Relaxed structures from a DFT study of an O vacancy holding one H in amorphous In-Ga-Zn oxide (In:Ga:Zn = 1:4:1)

They can include metastable forms and reference structures, such as a clean host or a free molecule. Learned potentials proposed many of the starting structures, and made any amorphous part.

A periodic cell (Ga48HIn12O101Zn12, charge +1), relaxed in r2SCAN:
174
Lattice="12.8856 0 0 0 12.8856 0 0 0 12.8856" pbc="T T T"
In 1.521 3.378 0.021
O 9.666 4.444 0.082
O 12.118 3.101 0.182
Ga 1.974 7.773 0.233
O 7.338 3.438 0.304
O 4.495 12.085 0.322
Ga 6.273 12.87 0.434
Ga 9.045 2.581 0.546
O 5.65 8.232 0.684
O 8.397 0.764 0.77
O 4.426 4.107 0.758
Ga 1.752 10.765 0.897
Ga 11.41 11.689 0.946
O 5.454 1.494 1.13
O 3.383 6.643 1.062
O 2.793 9.236 1.068
O 12.742 10.358 1.132
O 12.323 0.391 1.2
Ga 10.185 6.08 1.221
O 8.071 8.98 1.331
O 0.535 7.531 1.398
Ga 7.23 7.254 1.535
Zn 6.293 9.935 1.617
O 1.42 4.568 1.655
O 6.868 11.709 1.737
O 10.75 7.95 1.766
O 9.871 11.241 1.812
In 3.732 0.571 1.937
O 2.152 1.98 1.89
Ga 4.132 8.018 2.042
O 2.039 12.183 1.999
O 10.057 2.479 2.107
Ga 11.683 3.328 2.052
O 11.506 5.151 2.165
Ga 8.53 12.437 2.159
O 8.619 6.083 2.305
Ga 0.767 0.727 2.461
Zn 5.008 4.692 2.486
Zn 0.388 5.966 2.661
O 5.839 6.566 2.742
Zn 9.64 9.417 2.671
In 12.664 9.042 2.882
O 5.018 9.343 2.941
Ga 1.787 3.484 3.094
O 0.02 2.467 3.2
O 3.575 4.015 3.733
O 8.401 0.244 3.848
O 6.175 3.71 3.765
O 4.133 1.169 3.915
Zn 9.693 1.765 3.866
O 3.078 7.163 3.864
O 11.177 10.008 3.932
Ga 9.132 6.653 3.976
O 8.59 8.359 3.95
O 1.442 9.866 4.02
O 0.223 7.449 4.195
O 0.785 0.19 4.279
O 1.184 4.858 4.312
Ga 4.858 2.706 4.631
Ga 6.055 6.781 4.559
O 9.191 3.42 4.822
Ga 2.993 5.498 4.808
In 4.841 10.055 4.813
Ga 1.671 11.55 4.844
O 3.51 11.649 4.824
O 11.021 0.9 4.91
Ga 7.503 3.981 4.94
O 10.571 6.104 4.921
Ga 1.974 8.278 4.864
O 7.693 5.919 5.102
Ga 12.736 1.626 5.262
Ga 7.808 12.207 5.33
Ga 4.694 0.102 5.419
O 6.079 11.627 5.403
O 6.202 8.399 5.468
O 6.035 1.447 5.621
Ga 11.997 7.203 5.63
O 8.886 10.715 5.597
O 11.911 3.401 5.693
O 4.801 5.925 5.66
Zn 8.083 8.991 5.702
Ga 10.761 10.379 5.655
Ga 10.424 4.414 5.833
O 1.465 2.58 5.925
O 3.582 8.914 6.008
Ga 0.607 4.327 6.169
O 4.213 3.321 6.349
O 11.213 8.682 6.437
O 2.295 5.263 6.587
O 1.236 8.053 6.629
O 1.266 11.247 6.63
O 6.956 3.877 6.719
In 10.444 0.489 6.826
O 12.454 5.881 6.795
O 8.321 0.286 6.91
O 3.693 0.669 7.021
Ga 2.845 2.326 7.085
Ga 5.273 4.666 7.093
Ga 8.162 6.024 7.097
O 8.664 7.796 7.144
O 11.173 11.452 7.076
O 12.524 0.988 7.21
Zn 6.914 1.976 7.209
In 5.114 7.868 7.203
O 9.571 4.931 7.393
In 2.292 9.724 7.509
Ga 1.926 6.678 7.673
O 6.404 6.218 7.761
Ga 10.295 8.232 7.962
O 4.029 10.904 8.021
Zn 0.038 11.961 7.986
O 0.057 3.876 8.2
O 10.226 2.099 8.278
Ga 12.068 2.326 8.42
O 3.543 7.29 8.391
O 6.322 9.161 8.494
Ga 3.335 12.533 8.493
Ga 12.094 5.484 8.659
Ga 8.04 12.778 8.72
O 4.936 4.447 8.939
O 2.699 2.44 9.027
O 9.508 9.53 9.03
O 6.36 12.156 9.012
O 7.313 1.653 9.134
O 11.096 7.02 9.056
O 1.635 12.665 9.127
O 0.965 6.22 9.181
Ga 5.421 10.61 9.184
Ga 7.876 8.754 9.445
O 2.164 9.393 9.526
O 12.502 10.809 9.74
In 9.276 3.022 9.844
O 8.158 6.983 9.798
In 6.403 5.748 9.857
O 9.318 12.376 9.899
Ga 3.961 3.378 10.049
Ga 1.49 1.332 10.093
O 12.523 1.594 10.057
Zn 3.526 8.193 10.149
O 4.131 0.02 10.211
O 10.915 4.543 10.177
Ga 5.903 0.811 10.267
Zn 9.866 6.317 10.415
In 10.566 10.778 10.396
O 7.993 4.469 10.511
H 5.186 7.621 10.477
Ga 1.68 5.699 10.744
Ga 0.995 10.105 10.706
O 4.664 10.186 10.846
O 5.17 2.416 11.091
O 7.463 9.347 11.194
O 3.018 4.407 11.288
O 2.818 6.955 11.539
O 6.899 0.086 11.615
Ga 3.762 11.651 11.598
Zn 8.927 0.187 11.742
O 9.794 2.006 11.687
Zn 5.686 8.686 11.718
O 0.451 4.951 11.799
O 5.833 5.488 11.84
O 0.719 8.653 11.837
O 1.518 1.581 11.897
O 10.272 9.307 11.942
O 1.98 11.2 11.94
Ga 11.493 4.617 11.992
In 11.954 1.227 12.061
O 10.915 12.202 12.087
Ga 7.868 4.985 12.303
O 10.924 6.452 12.271
Ga 4.112 5.628 12.546
Ga 8.629 8.689 12.458
O 8.108 6.809 12.759
Ga 5.596 2.92 12.873
In 11.87 8.258 12.864

A periodic cell (Ga48HIn12O101Zn12, charge +1), relaxed in HSE06:
174
Lattice="12.8856 0 0 0 12.8856 0 0 0 12.8856" pbc="T T T"
In 1.495 3.375 0.019
O 9.669 4.445 0.08
O 12.108 3.091 0.179
Ga 1.965 7.784 0.228
O 7.341 3.447 0.295
O 4.48 12.121 0.32
Ga 6.259 12.882 0.435
Ga 9.045 2.587 0.548
O 5.684 8.278 0.675
O 8.407 0.775 0.771
O 4.452 4.139 0.75
Ga 1.745 10.793 0.878
O 3.414 6.69 1.046
O 2.795 9.263 1.029
Ga 11.414 11.694 0.951
O 5.446 1.507 1.124
O 12.752 10.372 1.149
O 12.333 0.39 1.195
Ga 10.208 6.078 1.226
O 8.095 8.968 1.335
O 0.545 7.547 1.403
Ga 7.258 7.248 1.549
O 1.444 4.569 1.64
Zn 6.356 9.944 1.662
O 6.88 11.728 1.722
O 10.767 7.946 1.757
O 9.88 11.257 1.825
In 3.728 0.589 1.932
O 2.151 1.979 1.894
Ga 4.174 8.117 1.917
Ga 11.681 3.318 2.048
O 2.046 12.194 1.991
O 10.053 2.484 2.109
O 11.526 5.14 2.152
Ga 8.536 12.451 2.156
O 8.646 6.083 2.302
Ga 0.769 0.728 2.465
Zn 4.997 4.71 2.496
Zn 0.401 5.966 2.661
O 5.878 6.568 2.738
Zn 9.669 9.411 2.674
In 12.688 9.053 2.89
O 5.026 9.357 2.943
Ga 1.787 3.486 3.083
O 0.022 2.465 3.186
O 3.568 4.008 3.736
O 6.164 3.706 3.77
O 8.405 0.233 3.853
O 4.144 1.158 3.906
Zn 9.683 1.768 3.871
O 3.055 7.13 3.936
O 8.6 8.354 3.947
O 11.195 10.001 3.934
Ga 9.12 6.646 3.978
O 1.449 9.856 4.042
O 0.207 7.458 4.2
O 0.778 0.182 4.282
O 1.176 4.836 4.309
Ga 4.855 2.696 4.63
Ga 6.033 6.78 4.555
O 9.174 3.424 4.815
Ga 2.98 5.477 4.825
In 4.826 10.049 4.816
O 3.506 11.643 4.838
O 11.014 0.913 4.925
Ga 7.489 3.986 4.939
O 10.559 6.094 4.914
Ga 1.965 8.262 4.886
Ga 1.669 11.546 4.857
O 7.681 5.92 5.098
Ga 12.73 1.619 5.273
Ga 7.806 12.196 5.33
Ga 4.692 0.096 5.416
O 6.075 11.618 5.382
O 6.189 8.391 5.466
O 6.024 1.437 5.626
Ga 11.974 7.191 5.617
Ga 10.754 10.369 5.65
O 8.883 10.705 5.588
O 11.9 3.399 5.686
O 4.809 5.91 5.67
Zn 8.073 8.981 5.693
Ga 10.412 4.405 5.822
O 1.445 2.568 5.948
O 3.603 8.924 6.04
Ga 0.593 4.318 6.161
O 4.207 3.316 6.342
O 11.2 8.67 6.432
O 2.278 5.242 6.592
O 1.257 8.054 6.65
O 1.268 11.234 6.64
O 6.946 3.866 6.71
In 10.439 0.482 6.826
O 12.457 5.883 6.782
O 8.326 0.263 6.918
O 3.687 0.671 7.019
Ga 2.842 2.326 7.085
Ga 5.273 4.656 7.086
Ga 8.156 6.031 7.08
O 8.659 7.797 7.146
O 11.169 11.454 7.054
O 12.501 0.984 7.221
Zn 6.918 1.969 7.206
In 5.121 7.859 7.21
O 9.555 4.932 7.369
In 2.304 9.727 7.514
Ga 1.933 6.665 7.671
O 6.41 6.211 7.764
Ga 10.29 8.228 7.96
O 4.017 10.915 8.047
Zn 0.034 11.956 7.982
O 0.021 3.871 8.192
O 10.213 2.078 8.302
Ga 12.051 2.317 8.431
O 3.553 7.259 8.384
O 6.314 9.155 8.508
Ga 3.335 12.548 8.499
Ga 12.1 5.488 8.64
Ga 8.039 12.776 8.732
O 4.95 4.43 8.931
O 2.699 2.448 9.028
O 11.091 7.006 9.038
O 9.514 9.509 9.046
O 6.364 12.153 9.024
O 7.308 1.643 9.135
O 1.637 12.681 9.129
O 0.97 6.199 9.175
Ga 5.42 10.614 9.187
Ga 7.874 8.743 9.449
O 2.159 9.38 9.523
In 6.422 5.712 9.841
O 8.148 6.977 9.811
O 12.494 10.808 9.751
In 9.289 3.016 9.865
O 9.304 12.346 9.913
Ga 3.965 3.381 10.048
Ga 1.488 1.344 10.093
O 12.523 1.603 10.069
Zn 3.504 8.158 10.138
O 4.133 0.046 10.208
O 10.904 4.535 10.184
Ga 5.907 0.817 10.271
Zn 9.868 6.302 10.396
In 10.565 10.768 10.407
O 8.005 4.459 10.515
H 5.154 7.646 10.494
Ga 1.669 5.678 10.743
Ga 0.997 10.108 10.7
O 4.679 10.23 10.855
O 5.175 2.428 11.091
O 7.481 9.341 11.196
O 3.021 4.411 11.279
O 2.779 6.943 11.545
O 6.895 0.101 11.624
Ga 3.763 11.677 11.594
Zn 8.926 0.188 11.747
O 9.796 2.005 11.691
Zn 5.688 8.728 11.704
O 0.441 4.923 11.786
O 5.828 5.514 11.809
O 1.517 1.598 11.892
O 0.707 8.677 11.852
O 10.276 9.301 11.947
O 1.983 11.212 11.925
Ga 11.483 4.61 11.992
In 11.953 1.221 12.062
O 10.927 12.202 12.091
Ga 7.875 4.989 12.301
O 10.933 6.448 12.28
Ga 4.113 5.638 12.532
Ga 8.634 8.677 12.458
O 8.102 6.806 12.766
Ga 5.599 2.933 12.871
In 11.868 8.254 12.866

A periodic cell (Ga48HIn12O101Zn12, net moment 1 μB), relaxed in r2SCAN:
174
Lattice="12.8856 0 0 0 12.8856 0 0 0 12.8856" pbc="T T T"
Ga 5.657 3.18 0.023
In 1.589 3.352 0.015
In 11.991 8.284 0.042
O 9.818 4.399 0.085
O 12.215 3.106 0.23
Ga 2.088 7.927 0.223
O 4.513 12.247 0.316
O 7.46 3.489 0.351
O 5.761 7.544 0.388
Ga 6.315 0.177 0.535
O 2.822 9.687 0.469
Ga 9.094 2.584 0.602
O 4.422 4.426 0.614
Ga 1.473 11.057 0.623
O 8.375 0.8 0.884
Ga 11.313 11.657 0.977
O 5.396 1.682 1.117
O 12.642 10.349 1.181
O 12.234 0.363 1.273
Ga 10.27 6.105 1.262
O 3.401 6.864 1.28
O 7.962 8.927 1.265
Ga 7.318 7.135 1.524
O 0.737 7.679 1.507
Zn 6.333 9.983 1.513
O 1.514 4.563 1.792
O 9.766 11.212 1.835
In 3.697 0.639 1.889
O 2.082 2.021 1.931
O 10.838 7.997 1.851
O 6.796 11.806 1.855
O 1.984 12.231 1.921
Ga 11.674 3.359 2.048
Zn 3.397 4.997 2.078
O 10.057 2.525 2.187
O 11.564 5.171 2.284
Ga 8.487 12.452 2.256
O 8.693 6.051 2.369
Ga 0.727 0.707 2.473
Ga 4.316 7.717 2.612
Zn 0.4 6.048 2.719
Zn 9.689 9.41 2.7
O 4.932 9.41 2.764
O 5.928 6.739 2.853
In 12.706 9.109 2.951
O 12.827 2.457 3.254
Ga 1.614 3.402 3.337
O 4.22 1.27 3.825
O 3.463 4.027 3.762
O 8.433 0.274 3.936
Zn 9.731 1.79 3.931
O 11.22 10.123 3.944
O 3.115 7.128 4.019
O 8.737 8.337 3.989
O 1.531 9.864 4.018
O 6.156 4.087 4.101
Ga 9.178 6.606 4.056
O 0.807 0.181 4.283
O 0.259 7.503 4.277
O 1.134 4.939 4.408
Ga 4.894 2.823 4.557
Ga 6.116 6.392 4.632
O 3.591 11.669 4.605
In 4.92 10.05 4.728
Ga 1.76 11.565 4.822
O 11.032 0.879 4.961
O 9.218 3.342 5.04
Ga 2.988 5.421 4.988
O 10.606 6.063 5.036
Ga 1.99 8.334 4.974
Ga 7.543 3.897 5.208
Ga 4.711 0.15 5.293
Ga 12.728 1.599 5.298
O 7.816 5.883 5.279
O 6.193 8.258 5.377
O 6.09 11.634 5.388
Ga 7.827 12.19 5.375
O 6.059 1.471 5.613
O 8.869 10.679 5.6
O 1.45 2.627 5.718
Ga 12.018 7.184 5.683
Zn 8.027 8.959 5.657
Ga 10.752 10.398 5.662
O 11.885 3.41 5.806
O 4.733 5.889 5.775
Ga 10.407 4.416 6.02
O 3.635 9.029 6.016
O 4.143 3.302 6.278
Ga 0.568 4.355 6.259
O 11.261 8.704 6.436
O 1.309 11.218 6.58
O 3.512 0.6 6.743
O 2.282 5.237 6.717
O 1.335 8.097 6.733
In 10.459 0.504 6.889
O 6.947 3.764 6.95
O 12.529 5.947 6.911
O 8.316 0.206 6.987
Ga 2.756 2.284 6.975
Ga 5.23 4.547 7.144
O 11.179 11.475 7.065
O 12.6 0.996 7.214
In 5.125 7.85 7.155
O 8.689 7.934 7.211
Zn 6.907 1.851 7.274
Ga 8.14 6.174 7.285
O 9.533 5.024 7.552
In 2.387 9.821 7.595
O 6.321 6.152 7.741
Ga 1.982 6.704 7.772
Ga 10.429 8.293 8.007
Zn 0.091 11.931 7.955
O 10.291 2.173 8.217
O 0.136 3.891 8.199
O 4.09 11.011 8.18
Ga 12.139 2.348 8.431
O 3.599 7.348 8.435
Ga 3.475 12.726 8.423
O 6.311 9.128 8.493
O 2.428 2.425 8.836
Ga 12.298 5.518 8.818
Ga 8.062 12.613 8.786
O 4.888 4.247 8.949
O 11.129 6.99 9.069
O 9.565 9.531 9.064
O 1.778 12.581 9.113
O 7.483 1.561 9.192
O 1.132 6.21 9.338
Ga 7.947 8.636 9.269
Ga 5.433 10.529 9.323
O 6.437 12.023 9.269
O 4.437 0.999 9.511
O 8.104 6.806 9.494
O 12.456 10.641 9.527
O 2.175 9.402 9.579
Zn 9.71 5.75 9.704
In 6.381 5.505 9.801
In 9.285 2.692 9.916
O 9.426 12.41 9.91
O 12.463 1.442 10.008
Ga 3.969 2.946 9.951
Ga 1.443 1.228 10.054
O 11.175 4.494 10.191
Zn 3.502 8.184 10.213
Ga 6.059 0.934 10.374
O 8.254 4.408 10.428
H 5.348 7.306 10.363
In 10.626 10.771 10.425
Ga 0.94 10.159 10.671
Ga 1.953 5.503 10.817
O 4.705 9.866 10.952
O 2.929 3.977 11.133
O 7.64 9.15 11.085
O 5.401 2.537 11.193
Zn 5.976 8.337 11.518
O 6.971 0.08 11.714
O 3.095 6.844 11.662
Zn 8.973 0.109 11.846
O 9.856 1.92 11.783
O 6.142 5.292 11.819
O 0.81 8.596 11.806
O 1.136 11.552 11.823
O 1.407 1.543 11.874
O 0.624 5.035 11.947
Ga 11.637 4.697 12.022
O 10.375 9.356 12.04
In 12.079 1.161 12.099
O 10.868 12.19 12.129
Ga 8.085 4.956 12.247
Ga 8.766 8.603 12.439
O 11.18 6.436 12.522
Ga 4.657 6.109 12.707
Ga 4.394 10.493 12.734
O 8.414 6.752 12.797

A periodic cell (Ga48HIn12O101Zn12, net moment 1 μB), relaxed in HSE06:
174
Lattice="12.8856 0 0 0 12.8856 0 0 0 12.8856" pbc="T T T"
Ga 5.668 3.157 0.029
O 9.815 4.403 0.072
In 11.993 8.279 0.054
O 12.203 3.104 0.217
Ga 2.09 7.92 0.238
O 7.463 3.493 0.325
O 4.507 12.235 0.345
O 5.766 7.534 0.408
Ga 6.303 0.161 0.536
O 2.822 9.674 0.496
Ga 9.091 2.589 0.594
O 4.471 4.437 0.597
Ga 1.475 11.047 0.643
O 8.377 0.802 0.878
Ga 11.32 11.664 0.981
O 5.386 1.667 1.107
O 12.644 10.352 1.196
O 12.25 0.363 1.265
Ga 10.276 6.096 1.26
O 3.406 6.855 1.285
O 7.969 8.921 1.269
Ga 7.327 7.135 1.53
O 0.737 7.68 1.518
Zn 6.346 9.98 1.547
O 1.536 4.549 1.762
O 6.814 11.805 1.845
In 3.69 0.636 1.893
O 2.084 2.009 1.929
O 10.846 7.998 1.854
O 9.78 11.232 1.853
O 1.986 12.228 1.931
Ga 11.674 3.35 2.037
Zn 3.427 4.961 2.056
O 10.059 2.521 2.173
O 11.569 5.16 2.275
Ga 8.492 12.465 2.254
O 8.706 6.061 2.368
Ga 0.73 0.705 2.478
Ga 4.319 7.713 2.605
Zn 0.404 6.037 2.715
Zn 9.698 9.411 2.705
O 4.938 9.4 2.794
O 5.942 6.763 2.879
In 12.712 9.105 2.958
O 12.835 2.461 3.24
Ga 1.619 3.403 3.311
O 3.462 4.006 3.747
O 4.218 1.224 3.828
O 8.427 0.279 3.934
Zn 9.709 1.813 3.932
O 6.187 3.933 3.993
O 3.13 7.138 4.031
O 8.71 8.342 3.985
O 1.52 9.861 4.04
O 11.228 10.101 3.957
Ga 9.174 6.619 4.052
O 0.789 0.178 4.29
O 0.26 7.508 4.284
O 1.149 4.934 4.385
Ga 4.908 2.772 4.545
Ga 6.128 6.542 4.669
In 4.892 10.053 4.741
O 3.565 11.652 4.657
Ga 1.736 11.563 4.843
O 11.018 0.913 4.97
O 9.208 3.383 5.012
Ga 3.011 5.407 4.964
O 10.598 6.087 5.037
Ga 1.987 8.325 4.979
Ga 7.523 3.922 5.145
Ga 4.695 0.127 5.318
Ga 12.72 1.612 5.304
O 7.791 5.897 5.253
O 6.194 8.309 5.434
O 6.085 11.613 5.377
Ga 7.808 12.208 5.375
O 6.044 1.418 5.642
O 8.879 10.708 5.59
O 1.438 2.629 5.735
O 4.768 5.865 5.731
Ga 12.017 7.193 5.686
Zn 8.053 8.989 5.665
Ga 10.756 10.405 5.666
O 11.882 3.434 5.789
Ga 10.399 4.429 5.995
O 3.649 9.025 6.049
Ga 0.572 4.361 6.241
O 4.147 3.291 6.256
O 11.256 8.708 6.442
O 1.298 11.209 6.6
O 2.293 5.244 6.688
O 1.352 8.102 6.737
O 3.502 0.603 6.765
In 10.455 0.508 6.883
O 6.943 3.77 6.894
O 12.554 5.96 6.901
O 8.322 0.198 6.998
Ga 2.758 2.291 6.973
Ga 5.235 4.543 7.11
O 11.179 11.49 7.059
O 12.575 1.009 7.217
In 5.13 7.875 7.206
O 8.692 7.933 7.197
Zn 6.922 1.866 7.265
Ga 8.129 6.182 7.266
O 9.519 5.033 7.524
In 2.386 9.823 7.6
O 6.312 6.157 7.723
Ga 1.986 6.695 7.759
Ga 10.419 8.283 8.004
Zn 0.084 11.939 7.969
O 10.277 2.156 8.238
O 0.119 3.893 8.178
O 4.072 11.019 8.216
Ga 12.121 2.358 8.432
O 3.6 7.325 8.437
Ga 3.462 12.737 8.445
O 6.311 9.138 8.526
O 2.437 2.436 8.835
Ga 12.31 5.519 8.811
Ga 8.054 12.618 8.794
O 4.912 4.231 8.923
O 11.127 6.976 9.043
O 9.566 9.506 9.079
O 1.763 12.607 9.12
O 7.481 1.561 9.197
O 1.147 6.192 9.329
Ga 7.945 8.628 9.295
Ga 5.425 10.543 9.344
O 6.429 12.032 9.272
O 4.422 1.001 9.539
O 8.095 6.796 9.463
Zn 9.708 5.723 9.648
O 2.163 9.388 9.573
O 12.45 10.652 9.564
In 6.387 5.491 9.775
In 9.269 2.678 9.925
Ga 3.976 2.957 9.949
O 9.396 12.369 9.932
Ga 1.436 1.258 10.049
O 12.462 1.474 10.014
O 11.186 4.503 10.182
Zn 3.495 8.175 10.212
Ga 6.053 0.943 10.377
O 8.262 4.405 10.412
H 5.325 7.322 10.364
In 10.62 10.758 10.438
Ga 0.945 10.149 10.682
Ga 1.953 5.502 10.821
O 4.704 9.877 10.967
O 2.926 3.976 11.129
O 7.649 9.128 11.102
O 5.412 2.554 11.188
Zn 5.974 8.347 11.542
O 6.954 0.087 11.718
O 3.092 6.838 11.672
O 9.848 1.918 11.776
O 6.165 5.342 11.782
O 0.808 8.593 11.827
O 1.19 11.525 11.836
Zn 8.966 0.107 11.853
O 1.391 1.552 11.869
O 0.618 5.02 11.931
Ga 11.63 4.702 12.009
O 10.381 9.349 12.048
In 12.074 1.163 12.095
O 10.881 12.192 12.132
Ga 8.084 4.964 12.229
O 11.193 6.435 12.537
Ga 8.776 8.594 12.454
Ga 4.672 6.112 12.694
Ga 4.371 10.495 12.739
O 8.422 6.749 12.804
In 1.562 3.349 12.884

A periodic cell (Ga48HIn12O101Zn12, charge -1), relaxed in r2SCAN:
174
Lattice="12.8856 0 0 0 12.8856 0 0 0 12.8856" pbc="T T T"
Ga 5.662 3.179 0.014
In 1.621 3.367 0.016
In 12.005 8.283 0.04
O 9.839 4.386 0.081
O 12.237 3.104 0.23
Ga 2.104 7.959 0.228
O 7.477 3.462 0.341
O 4.435 12.296 0.277
O 5.801 7.399 0.434
Ga 6.238 0.143 0.521
O 2.801 9.72 0.46
Ga 9.116 2.571 0.601
O 4.367 4.384 0.606
Ga 1.471 11.073 0.604
O 8.441 0.79 0.872
Ga 11.301 11.658 0.982
O 5.417 1.693 1.136
Ga 10.274 6.096 1.249
O 12.634 10.354 1.181
O 12.217 0.372 1.277
O 3.4 6.868 1.274
O 7.984 8.888 1.28
Zn 6.322 9.977 1.345
O 0.742 7.689 1.503
Ga 7.335 7.094 1.55
O 1.52 4.575 1.803
O 10.839 7.992 1.843
O 9.756 11.205 1.843
O 6.783 11.81 1.844
In 3.685 0.655 1.869
O 2.073 2.033 1.925
O 1.962 12.241 1.92
Ga 11.687 3.366 2.044
Zn 3.408 5.011 2.096
O 10.066 2.549 2.198
Ga 8.466 12.451 2.244
O 11.576 5.178 2.279
O 8.713 6.023 2.381
Ga 0.718 0.715 2.471
Ga 4.357 7.702 2.589
Zn 0.409 6.056 2.714
Zn 9.669 9.396 2.688
O 4.987 9.378 2.769
O 5.943 6.702 2.893
In 12.701 9.111 2.944
O 12.83 2.465 3.26
Ga 1.618 3.41 3.341
O 4.197 1.251 3.826
O 3.467 4.018 3.771
O 8.426 0.278 3.93
Zn 9.724 1.792 3.925
O 11.213 10.113 3.944
O 3.128 7.113 4.011
O 8.738 8.32 3.994
O 1.525 9.857 4.017
O 6.178 3.993 4.063
Ga 9.184 6.59 4.068
O 0.798 0.187 4.282
O 0.256 7.502 4.271
O 1.142 4.944 4.42
Ga 4.898 2.791 4.562
O 3.576 11.644 4.608
Ga 6.135 6.462 4.676
In 4.924 10.037 4.703
Ga 1.745 11.564 4.811
O 11.029 0.888 4.96
O 9.222 3.34 5.05
Ga 3.006 5.417 4.994
O 10.616 6.061 5.046
Ga 2 8.317 4.955
Ga 7.539 3.892 5.197
Ga 4.687 0.125 5.29
Ga 12.726 1.608 5.302
O 7.815 5.868 5.283
O 6.208 8.273 5.41
O 6.081 11.617 5.387
Ga 7.81 12.198 5.369
O 6.035 1.427 5.638
O 8.868 10.691 5.588
O 1.449 2.634 5.723
Ga 12.026 7.193 5.691
Zn 8.046 8.968 5.661
Ga 10.751 10.402 5.66
O 11.889 3.413 5.811
O 4.752 5.877 5.776
Ga 10.407 4.414 6.027
O 3.642 9.016 6.009
O 4.155 3.296 6.29
Ga 0.574 4.363 6.262
O 11.28 8.718 6.449
O 1.273 11.222 6.565
O 3.458 0.591 6.711
O 2.296 5.243 6.727
O 1.348 8.083 6.717
In 10.447 0.516 6.885
O 6.949 3.748 6.942
O 12.532 5.95 6.914
O 8.307 0.201 6.989
Ga 2.757 2.291 6.976
O 11.164 11.487 7.06
O 12.593 1.001 7.218
Ga 5.249 4.546 7.157
In 5.126 7.862 7.176
O 8.724 7.915 7.169
Zn 6.872 1.842 7.291
Ga 8.152 6.174 7.313
O 9.539 5.012 7.564
In 2.374 9.833 7.561
O 6.327 6.16 7.736
Ga 2.003 6.714 7.783
Ga 10.415 8.292 8.006
Zn 0.074 11.937 7.958
O 4.088 11.019 8.114
O 10.29 2.173 8.227
O 0.141 3.892 8.199
Ga 12.138 2.353 8.439
Ga 3.475 12.73 8.396
O 3.616 7.348 8.471
O 6.332 9.133 8.478
O 2.433 2.431 8.84
Ga 12.304 5.524 8.821
Ga 8.053 12.603 8.786
O 4.903 4.278 8.964
O 11.126 6.994 9.069
O 9.546 9.531 9.064
O 1.792 12.582 9.118
O 7.476 1.551 9.199
O 1.134 6.218 9.337
Ga 7.929 8.651 9.326
Ga 5.406 10.52 9.287
O 6.437 12 9.282
O 4.486 1.026 9.403
O 8.122 6.819 9.464
O 2.099 9.392 9.526
O 12.428 10.665 9.518
Zn 9.719 5.742 9.714
In 6.323 5.645 9.84
In 9.257 2.691 9.913
Ga 3.983 2.965 9.939
O 9.412 12.408 9.918
O 12.476 1.44 10.008
Ga 1.454 1.232 10.056
O 11.206 4.504 10.191
Zn 3.485 8.256 10.223
Ga 6.045 0.911 10.372
O 8.266 4.432 10.415
In 10.608 10.77 10.435
H 5.477 7.342 10.492
Ga 0.919 10.177 10.657
Ga 1.963 5.53 10.82
O 4.614 9.863 10.848
O 2.936 4 11.115
O 7.65 9.145 11.125
O 5.345 2.478 11.212
O 3.115 6.864 11.65
O 6.963 0.088 11.726
O 9.873 1.922 11.765
O 6.12 5.177 11.827
O 0.817 8.605 11.794
Zn 5.932 8.579 11.765
O 1.056 11.572 11.818
Zn 8.967 0.114 11.861
O 1.423 1.556 11.873
Ga 11.658 4.693 12.023
O 0.644 5.046 11.958
O 10.382 9.337 12.034
In 12.09 1.153 12.097
O 10.862 12.185 12.131
Ga 8.092 4.93 12.238
O 11.198 6.432 12.517
Ga 8.785 8.567 12.459
Ga 4.654 6.063 12.689
O 8.444 6.715 12.8
Ga 4.472 10.472 12.805
